Relaxed point defects in CdZnSi2P4 (I-4)

Each is one defect in a periodic cell, named by the atoms that it adds and removes. Nearby atoms may have rearranged, and its site needn't be the most stable one. Unless it was free, the lattice is the bulk crystal's, which may come from another functional.

One interstitial Co atom (Cd12CoP48Si24Zn12, charge -1), loosely relaxed in r2SCAN:
97
Lattice="-8.29 -8.29 -5.2562 8.29 -8.29 -5.2562 5.5266 -5.5266 10.5125" pbc="T T T"
P 1.568 -15.133 -9.142
Zn -0.011 -13.814 -7.896
P 1.32 -17.785 -6.627
P -4.204 -12.261 -6.642
P 1.306 -12.251 -6.637
Cd 2.683 -13.934 -5.347
Si -0.003 -11.047 -5.261
Si 5.524 -11.125 -5.208
P 4.159 -12.414 -3.987
P 4.322 -17.906 -3.881
P 1.174 -15.296 -3.868
P -1.203 -12.365 -3.889
P -4.331 -9.745 -3.905
P 1.191 -9.724 -3.895
P 6.685 -9.706 -3.864
P -1.21 -6.846 -3.9
P 4.301 -6.817 -3.891
Co 5.891 -11.607 -2.954
Si 5.525 -13.804 -2.67
Zn 2.749 -11.061 -2.659
Zn -2.756 -5.515 -2.65
Zn 2.779 -16.566 -2.618
Si -0.007 -13.814 -2.627
Zn 8.344 -11.075 -2.623
Zn -2.768 -11.05 -2.643
Si -5.524 -8.301 -2.639
Si -0.005 -8.285 -2.638
Si 5.512 -8.249 -2.625
Zn 2.741 -5.522 -2.636
P -1.453 -15.025 -1.38
P 4.092 -15.014 -1.379
P 7.032 -12.679 -1.382
P 1.438 -12.62 -1.369
P -1.442 -9.506 -1.386
P 4.068 -9.488 -1.393
P -4.055 -7.118 -1.404
P 1.43 -7.08 -1.372
P 6.968 -7.066 -1.359
P -1.453 -3.966 -1.398
P 4.094 -20.562 -1.341
Cd 5.539 -11.082 -0.08
Cd 5.537 -16.556 -0.001
Si 2.772 -13.821 -0.012
Si 8.317 -13.8 0.004
Cd -0.001 -11.057 -0.001
Cd 11.048 -11.057 0.003
Si -2.753 -8.313 -0.002
Si 2.756 -8.288 -0.011
Si 8.27 -8.303 -0.004
Cd -0.037 -5.516 -0.003
Cd 5.518 -5.521 0.01
Si 2.765 -2.781 -0.015
Cd 0.028 -0.041 0.022
P 7.07 -9.635 1.349
P 3.969 -18.021 1.357
P 1.559 -15.13 1.361
P 7.109 -15.131 1.372
P -1.568 -12.5 1.37
P 3.977 -12.495 1.35
P 9.518 -12.505 1.394
P 1.558 -9.605 1.367
P -1.57 -6.993 1.359
P 3.962 -6.981 1.367
P 1.572 -4.099 1.354
Si 2.764 -16.579 2.613
Si 8.305 -16.566 2.648
Zn -0.001 -13.814 2.619
Zn 5.539 -13.814 2.604
Si -2.766 -11.059 2.643
Si 2.768 -11.055 2.611
Si 8.294 -11.058 2.62
Zn -0.007 -8.283 2.612
Zn 5.527 -8.302 2.606
Si 2.769 -5.535 2.627
Zn 11.056 -13.831 2.66
P 4.21 -15.378 3.868
P 9.771 -15.394 3.904
P 1.319 -12.254 3.877
P 6.853 -12.262 3.881
P 4.211 -9.858 3.877
P -1.317 -9.846 3.885
P 9.74 -9.848 3.871
P 1.327 -6.736 3.882
P 4.211 -4.32 3.878
Cd 2.762 -13.824 5.24
Cd 8.31 -13.835 5.241
Si 5.529 -11.061 5.246
Cd 8.293 -8.293 5.245
Si 0 -11.049 5.254
Si 11.048 -11.049 5.255
Cd 2.765 -8.296 5.251
Si 5.522 -5.529 5.253
P 1.198 -9.733 6.627
P 6.724 -9.734 6.612
P 4.32 -6.841 6.624
Si 5.518 -8.296 7.874
P 6.978 -7.098 9.127

One interstitial N atom (Cd6NP24Si12Zn6, charge -3), loosely relaxed in r2SCAN:
49
Lattice="2.7633 -8.29 -5.2562 2.7633 8.29 -5.2562 8.29 -2.7633 5.2562" pbc="T T T"
Zn 5.36 -2.927 -8.02
Si 8.277 -0.058 -7.839
P 6.819 -1.283 -6.647
P 4.21 1.228 -6.62
P 4.254 -4.344 -6.429
Cd 8.358 -2.852 -5.344
Si 5.524 -0.022 -5.298
Si 5.554 -5.552 -5.166
Cd 8.265 2.756 -5.214
Si 5.538 5.514 -5.237
P 6.759 -4.189 -3.853
P 12.255 -4.015 -3.864
P 4.321 -1.298 -3.87
P 9.8 -1.293 -3.922
P 6.692 1.298 -3.898
P 4.415 4.168 -3.884
P 4.354 -6.891 -3.846
Si 11.034 -2.68 -2.655
Zn 8.264 0.01 -2.698
Zn 2.774 -5.533 -2.645
Zn 8.22 -5.515 -2.57
Si 5.536 -2.749 -2.642
Zn 2.736 -0.018 -2.603
Si 5.603 2.791 -2.582
Zn 8.302 5.511 -2.507
P 9.669 -9.39 -1.487
P 9.599 1.553 -1.528
P 4.095 -3.951 -1.382
P 9.611 -3.946 -1.389
P 6.976 -1.552 -1.374
P 4.059 1.587 -1.388
P 6.933 -7.112 -1.322
P 1.419 -1.594 -1.347
P 7.102 3.832 -1.294
Cd 11.015 -10.945 -0.075
Si 8.322 -8.357 -0.06
Cd 11.046 -5.498 0.008
Si 8.299 -2.774 -0.002
Cd 5.447 -0.025 -0.031
Cd 11.015 0.069 -0.008
Si 8.542 2.493 0.308
P 9.5 -6.994 1.331
P 9.522 -1.526 1.344
N 9.554 1.488 1.343
P 7.083 -4.078 1.35
P 3.976 -1.474 1.398
P 6.842 1.466 1.366
Si 8.591 0.384 2.297
Si 8.283 -5.555 2.57

One interstitial N atom (Cd6NP24Si12Zn6, charge -1), loosely relaxed in r2SCAN:
49
Lattice="2.7633 -8.29 -5.2562 2.7633 8.29 -5.2562 8.29 -2.7633 5.2562" pbc="T T T"
Zn 5.52 -2.693 -7.944
P 6.875 -1.162 -6.683
P 4.247 1.212 -6.696
P 4.214 -4.18 -6.606
Si 5.523 -5.48 -5.335
Cd 8.307 -2.728 -5.292
Si 5.565 0.032 -5.312
Cd 2.741 -2.694 -5.209
Si 10.906 0.095 -5.179
P 4.312 -6.774 -3.951
P 12.289 -4.135 -3.98
P 6.775 -4.23 -3.943
P 4.449 -1.353 -3.939
P 6.74 1.36 -3.909
P 4.32 4.26 -3.945
P 9.776 -1.278 -3.829
Si 5.519 -8.215 -2.681
Zn 8.279 -5.588 -2.743
Zn 2.759 -5.466 -2.676
Si 5.599 -2.791 -2.679
Si 11.071 -2.754 -2.688
Zn 2.915 -0.116 -2.736
Si 5.519 2.809 -2.675
Zn 8.244 0.041 -2.578
P 9.646 -4.075 -1.545
P 4.07 1.585 -1.452
P 6.904 -6.998 -1.372
P 4.075 -3.91 -1.418
P 7 -1.602 -1.378
P 1.466 -1.487 -1.406
P 9.6 1.636 -1.389
P 6.984 4.013 -1.429
P 9.437 -9.339 -1.249
Si 8.412 -2.866 -0.16
Cd 5.549 0.022 -0.064
Cd 11.078 0.05 -0.09
Cd 5.513 -5.412 0.021
Si 2.765 -2.695 -0.039
Si 8.274 2.816 -0.024
P 9.789 -1.706 1.11
P 7.115 -3.975 1.341
P 3.972 -1.374 1.337
P 7.096 1.457 1.316
P 9.437 -6.898 1.384
N 8.753 -1.304 2.289
Si 8.272 -5.431 2.613
Zn 5.553 -2.649 2.614
Si 8.176 0.137 2.829
Cd 8.288 -2.63 5.12

One interstitial N atom (Cd6NP24Si12Zn6, charge +1), loosely relaxed in r2SCAN:
49
Lattice="2.7633 -8.29 -5.2562 2.7633 8.29 -5.2562 8.29 -2.7633 5.2562" pbc="T T T"
Zn 5.771 -2.605 -8.049
P 5.069 -4.53 -6.713
P 4.227 1.216 -6.658
P 6.925 -1.169 -6.616
Cd 8.326 -2.783 -5.276
Si 5.527 -0.001 -5.305
Si 11.034 -0.049 -5.289
Si 5.749 -5.526 -4.87
P 4.363 4.245 -4.058
P 4.321 -1.4 -4.016
P 4.319 -6.853 -3.861
P 12.279 -4.24 -3.899
P 9.855 -1.337 -3.893
P 6.713 1.302 -3.906
P 6.945 -4.161 -3.68
Zn 2.684 -0.073 -2.803
Si 5.547 2.839 -2.75
Si 11.088 -2.762 -2.655
Si 5.557 -2.731 -2.651
Zn 8.307 0.007 -2.663
Si 5.563 -8.27 -2.632
Zn 2.756 -5.497 -2.629
Zn 8.437 -5.526 -2.507
N 11.751 -7.375 -1.661
P 3.749 1.901 -1.622
P 1.424 -1.544 -1.455
P 9.488 -9.573 -1.45
P 7.009 -7.078 -1.379
P 4.113 -3.944 -1.434
P 6.954 -1.492 -1.4
P 9.61 1.578 -1.439
P 6.966 3.982 -1.436
P 9.692 -3.921 -1.333
Cd 11.081 -5.7 -0.165
Si 2.786 -2.721 -0.129
Cd 11.02 0 -0.064
Cd 5.379 0.06 -0.126
Si 8.289 2.769 -0.063
Cd 5.508 -5.541 -0.044
Si 8.271 -2.737 -0.045
P 6.94 1.484 1.208
P 9.504 -7.009 1.31
P 7.077 -4.084 1.292
P 3.943 -1.411 1.286
P 9.422 -1.39 1.319
Si 8.291 -5.527 2.535
Zn 5.472 -2.795 2.514
Si 8.055 -0.007 2.52
Cd 8.278 -2.734 5.18

One interstitial N atom (Cd6NP24Si12Zn6, charge +3), loosely relaxed in r2SCAN:
49
Lattice="2.7633 -8.29 -5.2562 2.7633 8.29 -5.2562 8.29 -2.7633 5.2562" pbc="T T T"
Cd 5.54 -0.009 -10.495
Si 8.257 0.026 -7.878
Zn 5.438 -2.687 -7.792
P 4.175 -4.32 -6.619
P 4.196 1.233 -6.627
P 6.781 -1.042 -6.533
Si 5.463 -5.533 -5.261
Cd 2.789 -2.724 -5.25
Si 5.506 5.507 -5.249
Cd 8.132 -2.572 -5.112
Si 5.456 0.186 -5.106
P 4.289 -6.832 -3.867
P 6.736 -4.252 -3.908
P 12.24 -4.241 -3.943
P 9.977 -1.4 -3.947
P 4.332 -1.274 -3.851
N 5.986 1.489 -3.887
P 4.15 4.301 -3.891
P 7.561 1.774 -3.394
Si 5.107 2.655 -2.786
Zn 8.319 -5.538 -2.664
Si 5.539 -2.761 -2.659
Zn 2.757 -5.511 -2.629
Si 11.099 -2.834 -2.621
Zn 2.699 -0.063 -2.621
Zn 8.63 -0.238 -2.473
P 7.133 3.386 -1.905
P 9.619 -9.528 -1.372
P 7.032 -7.142 -1.422
P 4.083 -3.966 -1.37
P 9.613 -3.987 -1.396
P 6.977 -1.54 -1.394
P 1.45 -1.572 -1.346
P 3.958 1.469 -1.33
P 9.716 1.549 -1.349
Cd 5.814 -5.359 -0.272
Si 8.352 -8.283 -0.024
Si 8.332 -2.752 -0.047
Cd 5.481 -0.061 0.016
Cd 11.026 -0.084 0.032
Si 8.287 2.647 0.002
P 9.529 -6.959 1.356
P 7.137 -4.031 1.394
P 3.901 -1.482 1.422
P 9.478 -1.478 1.398
P 7.052 1.389 1.351
Si 8.366 -5.517 2.611
Zn 5.516 -2.73 2.585
Si 8.277 -0.017 2.633

One interstitial N atom (Cd6NP24Si12Zn6, charge -2, atomic moments summing to 0.6 μB), loosely relaxed in r2SCAN:
49
Lattice="2.7633 -8.29 -5.2562 2.7633 8.29 -5.2562 8.29 -2.7633 5.2562" pbc="T T T"
Zn 5.407 -2.906 -7.999
Si 8.276 -0.053 -7.861
P 6.815 -1.285 -6.66
P 4.219 1.207 -6.635
P 4.224 -4.31 -6.443
Cd 8.357 -2.851 -5.348
Si 5.528 -0.029 -5.292
Cd 2.782 2.8 -5.274
Si 5.548 -5.544 -5.197
Cd 8.276 2.763 -5.217
Si 5.549 5.517 -5.243
P 4.347 -6.883 -3.867
P 6.741 -4.179 -3.87
P 12.234 -4.057 -3.868
P 4.315 -1.291 -3.868
P 9.813 -1.311 -3.922
P 6.712 1.292 -3.9
P 4.426 4.167 -3.885
Zn 2.776 -5.532 -2.651
Zn 8.27 -0.011 -2.69
Zn 8.183 -5.512 -2.563
Si 5.525 -2.747 -2.638
Si 11.018 -2.704 -2.635
Zn 2.743 0.005 -2.601
Si 5.62 2.783 -2.59
Zn 8.311 5.518 -2.509
P 9.677 -9.396 -1.473
P 9.616 1.521 -1.497
P 4.094 -3.96 -1.382
P 9.588 -3.95 -1.378
P 1.431 -1.587 -1.352
P 6.964 -1.544 -1.372
P 4.069 1.596 -1.396
P 6.924 -7.126 -1.321
P 7.11 3.837 -1.3
Cd 11.019 -10.972 -0.071
Si 8.324 -8.357 -0.055
Cd 11.021 -5.48 0.032
Si 8.282 -2.757 -0.003
Cd 5.443 -0.019 -0.024
Si 8.504 2.51 0.273
P 9.495 -6.997 1.342
P 9.514 -1.485 1.345
N 9.577 1.499 1.327
P 7.089 -4.073 1.366
P 3.983 -1.476 1.4
P 6.843 1.479 1.381
Si 8.563 0.367 2.315
Si 8.292 -5.553 2.587

One interstitial N atom (Cd6NP24Si12Zn6, charge +2, atomic moments summing to 0.6 μB), relaxed in r2SCAN:
49
Lattice="2.7633 -8.29 -5.2562 2.7633 8.29 -5.2562 8.29 -2.7633 5.2562" pbc="T T T"
Si 8.266 0.026 -7.869
Zn 5.522 2.771 -7.869
Zn 5.423 -2.664 -7.794
P 4.173 -4.325 -6.622
P 4.169 1.229 -6.635
P 6.763 -1.022 -6.525
Si 5.459 -5.531 -5.255
Cd 2.783 -2.731 -5.251
Cd 2.772 2.719 -5.207
Si 5.512 5.511 -5.231
Cd 2.786 8.274 -5.246
Cd 8.108 -2.56 -5.11
Si 5.409 0.199 -5.097
P 12.225 -4.23 -3.955
P 9.954 -1.389 -3.957
P 4.291 -6.837 -3.862
P 6.73 -4.248 -3.899
N 5.907 1.503 -3.924
P 4.155 4.329 -3.862
P 4.316 -1.291 -3.841
P 7.522 1.71 -3.427
Si 5.114 2.664 -2.794
Zn 8.332 -5.531 -2.668
Si 5.534 -2.766 -2.634
Si 11.08 -2.821 -2.64
Zn 2.708 -0.044 -2.607
Zn 8.592 -0.191 -2.498
P 7.153 3.346 -1.935
P 9.618 -9.55 -1.387
P 7.046 -7.13 -1.43
P 9.616 -3.977 -1.393
P 1.466 -1.575 -1.351
P 6.99 -1.547 -1.384
P 4.087 -3.982 -1.343
P 3.967 1.489 -1.318
P 9.76 1.541 -1.348
Cd 5.811 -5.386 -0.207
Si 8.356 -8.296 -0.038
Si 8.344 -2.74 -0.027
Cd 5.491 -0.052 0.015
Si 8.311 2.629 -0.025
P 7.068 1.393 1.347
P 9.535 -6.975 1.352
P 7.177 -4.029 1.382
P 3.921 -1.475 1.427
P 9.512 -1.452 1.384
Si 8.37 -5.524 2.608
Zn 5.511 -2.794 2.583
Si 8.283 -0.029 2.623

One interstitial N atom (Cd12NP48Si24Zn12, atomic moments summing to 0.6 μB), loosely relaxed in r2SCAN:
97
Lattice="-8.29 -8.29 -5.2562 8.29 -8.29 -5.2562 5.5266 -5.5266 10.5125" pbc="T T T"
P 1.569 -15.087 -9.135
Zn -0.104 -13.945 -7.878
N 1.774 -11.29 -7
P 1.312 -17.749 -6.631
P -4.21 -12.255 -6.62
P 0.992 -12.501 -6.325
Si -5.518 -11.035 -5.253
Si 5.551 -11.015 -5.293
Cd 2.742 -8.388 -5.277
Cd 2.75 -19.278 -5.224
Cd 2.79 -13.923 -5.147
Si -0.222 -11.143 -5.052
P 4.331 -17.851 -3.871
P 4.305 -12.32 -3.918
P 1.144 -9.789 -3.875
P -4.328 -9.713 -3.87
P 6.731 -9.709 -3.899
P -1.196 -6.856 -3.882
P 4.3 -6.871 -3.897
P 1.135 -15.281 -3.828
P -1.398 -12.401 -3.677
Si 5.516 -13.774 -2.651
Zn 8.3 -11.012 -2.658
Zn 2.762 -16.567 -2.588
Si -0.055 -13.827 -2.556
Zn 2.725 -11.06 -2.621
Si -5.533 -8.256 -2.631
Si -0.002 -8.303 -2.617
Si 5.484 -8.319 -2.627
Zn -2.735 -5.508 -2.645
Zn 2.771 -5.542 -2.618
Zn -2.88 -11.011 -2.488
P 4.126 -20.489 -1.354
P 4.098 -14.998 -1.365
P 1.438 -12.628 -1.355
P 6.964 -12.541 -1.427
P 4.052 -9.523 -1.362
P -4.072 -7.061 -1.385
P 1.444 -7.096 -1.366
P -1.426 -3.96 -1.372
P -1.461 -15.051 -1.311
P -1.458 -9.469 -1.337
P 6.901 -7.135 -1.339
Si 8.301 -13.723 -0.078
Si 2.766 -19.344 0.025
Cd 5.548 -16.557 0.032
Si -2.764 -13.804 0.024
Si 2.768 -13.821 0.015
Cd 5.507 -11.065 0.022
Cd 0.002 -11.045 0.005
Si 2.753 -8.3 0.008
Si 8.263 -8.305 0.017
Si -2.759 -8.246 0.015
Cd 0.022 -5.515 -0.002
Cd 5.5 -5.532 0.019
P 7.156 -15.045 1.266
P 3.979 -18.021 1.393
P 1.567 -15.141 1.381
P -1.558 -12.481 1.384
P 3.972 -12.527 1.403
P 9.501 -12.467 1.361
P 1.562 -9.612 1.385
P 7.077 -9.625 1.388
P 3.956 -6.987 1.384
P -1.552 -6.937 1.379
P 1.573 -4.061 1.368
Si 8.509 -16.39 2.457
Zn 5.583 -13.855 2.641
Zn 0.013 -13.801 2.626
Zn 11.154 -13.71 2.594
Si 2.769 -11.062 2.639
Si 8.295 -11.059 2.644
Si -2.739 -11.006 2.632
Zn 0.008 -8.269 2.629
Zn 5.533 -8.29 2.638
Si 2.767 -5.515 2.625
Si 2.769 -16.575 2.656
P 9.889 -15.25 3.829
P 4.228 -15.409 3.916
P 1.319 -12.255 3.899
P 6.866 -12.272 3.909
P 4.236 -9.868 3.871
P 9.738 -9.854 3.908
P -1.303 -9.813 3.895
P 1.316 -6.696 3.861
P 4.147 -4.331 3.96
Cd 2.773 -13.823 5.248
Cd 2.818 -8.251 5.184
Cd -2.745 -13.79 5.257
Si 5.535 -11.067 5.264
Si 0.023 -11.012 5.258
Cd 8.293 -8.314 5.293
P 6.729 -9.755 6.647
P 1.297 -9.708 6.568
P 4.339 -6.836 6.628
Si 5.541 -8.283 7.888
P 6.983 -7.071 9.142
